Relaxed structures from a DFT study of the aqueous oxidation of the Si-Ge bond of Si(OSiH3)2(GeH3)-GeH3 (a cluster model of SiGe under its native oxide) by peracetic acid; 3 further explicit waters, multistep oxidation

They can include metastable forms and fragments. Learned potentials proposed many of the starting structures.

The reactants' complex (2 C, 2 Ge, 22 H, 8 O and 3 Si atoms, singlet), relaxed in B3LYP-D4 in a continuum of water:
37
pbc="F F F"
Si -0.914 -2.083 2.309
O -0.095 -0.792 1.661
Si -0.183 0.856 1.512
Ge -2.284 1.644 2.364
O -0.078 1.175 -0.098
Si -0.162 2.36 -1.244
Ge 1.729 1.775 2.616
O 0.478 -2.684 -1.748
O -0.792 -2.313 -1.208
C -1.342 -1.245 -1.825
C -2.693 -0.943 -1.254
O -0.796 -0.629 -2.719
O 2.078 -1.814 0.105
O 1.887 -0.419 -3.52
O 3.198 0.272 -1.217
H -0.743 -2.081 3.78
H -2.353 -1.976 1.978
H -0.331 -3.312 1.732
H -2.57 1.026 3.748
H -2.238 3.178 2.517
H -3.447 1.284 1.417
H 0.803 2.062 -2.32
H -1.538 2.417 -1.791
H 0.17 3.665 -0.623
H 1.63 1.564 4.141
H 3.02 1.095 2.114
H 1.839 3.289 2.345
H 0.967 -0.593 -3.221
H -3.025 -1.713 -0.549
H -3.408 -0.848 -2.083
H -2.639 0.027 -0.737
H 1.44 -1.431 0.737
H 1.118 -2.354 -1.023
H 1.807 0.327 -4.134
H 4.151 0.174 -1.363
H 2.779 0.075 -2.093
H 2.534 -1.036 -0.308

The products' complex (2 C, 2 Ge, 22 H, 8 O and 3 Si atoms, singlet), relaxed in B3LYP-D4 in a continuum of water:
37
pbc="F F F"
Si -1.468 1.34 -2.064
O -1.358 0.584 -0.588
Si -1.058 -0.916 0.027
Ge -2.896 -2.355 -0.441
O 0.299 -1.461 -0.696
Si 1.383 -2.701 -0.793
Ge -1.807 -0.642 3.129
O -0.768 -0.764 1.621
O 3.047 0.243 -0.222
C 2.534 0.909 -1.122
C 2.764 0.629 -2.579
O 1.719 1.918 -0.896
O -1.524 2.519 1.531
O 1.231 2.496 1.583
O 1.893 -0.087 2.295
H -1.246 2.784 -1.843
H -0.465 0.787 -3
H -2.828 1.119 -2.611
H -4.186 -1.834 0.222
H -3.133 -2.434 -1.963
H -2.625 -3.78 0.081
H 0.649 -3.972 -1.01
H 2.163 -2.798 0.462
H 2.28 -2.443 -1.938
H -3.169 -0.1 2.68
H -1.886 -2.07 3.683
H -1.029 0.316 4.033
H -1.593 1.863 0.81
H 3.621 -0.041 -2.713
H 1.859 0.145 -2.981
H 2.911 1.567 -3.133
H 0.246 2.565 1.624
H -1.904 3.333 1.166
H 0.997 -0.424 2.084
H 1.559 2.102 0.099
H 2.344 -0.041 1.424
H 1.445 1.645 2.036

An intermediate (2 C, 2 Ge, 22 H, 8 O and 3 Si atoms, singlet), relaxed in B3LYP-D4 in a continuum of water:
37
pbc="F F F"
Si -3.319 -2.418 -0.194
O -1.826 -2.479 0.47
Si -0.494 -1.354 0.535
Ge 1.032 -2.938 -0.419
O -1.219 -0.232 -0.515
Si -1.029 0.343 -2.048
Ge -0.82 -1.071 2.906
O 0.958 -0.085 0.837
O 1.578 0.265 -0.428
C 2.885 0.56 -0.32
C 3.445 0.943 -1.659
O 3.497 0.539 0.728
O 0.217 2.262 1.506
O -2.29 1.865 1.052
O 1.231 3.697 -0.389
H -4.032 -3.675 0.151
H -4.116 -1.273 0.323
H -3.264 -2.307 -1.676
H 2.517 -2.517 -0.505
H 0.993 -4.245 0.413
H 0.592 -3.341 -1.849
H -2.368 0.384 -2.686
H -0.138 -0.541 -2.834
H -0.482 1.72 -2.026
H -2.288 -0.641 3.158
H -0.646 -2.438 3.61
H 0.077 -0.064 3.662
H 0.542 1.301 1.307
H 3.641 2.028 -1.646
H 4.402 0.423 -1.805
H 2.753 0.71 -2.477
H -0.797 2.214 1.38
H 0.604 2.849 0.765
H 2.186 3.529 -0.452
H -2.76 1.552 1.842
H 0.869 3.376 -1.231
H -2.13 1.06 0.514

A reactant or product on its own (2 Ge, 12 H, 3 O and 3 Si atoms, singlet), relaxed in B3LYP-D4 in a continuum of water:
20
pbc="F F F"
Si -1.914 -1.279 -1.432
O -1.044 -0.002 -0.862
Si -0.175 0.637 0.375
Ge -1.111 2.711 1.04
O 1.348 0.86 -0.201
Si 2.271 0.514 -1.525
O -0.138 -0.387 1.635
Ge 0.752 -1.956 1.935
H -2.404 -2.108 -0.304
H -3.062 -0.754 -2.206
H -1.054 -2.103 -2.314
H -1.159 3.688 -0.152
H -2.548 2.517 1.563
H -0.272 3.359 2.161
H 2.306 -0.951 -1.751
H 1.714 1.182 -2.726
H 3.639 1.015 -1.261
H 0.007 -2.587 3.115
H 0.643 -2.78 0.643
H 2.202 -1.577 2.269
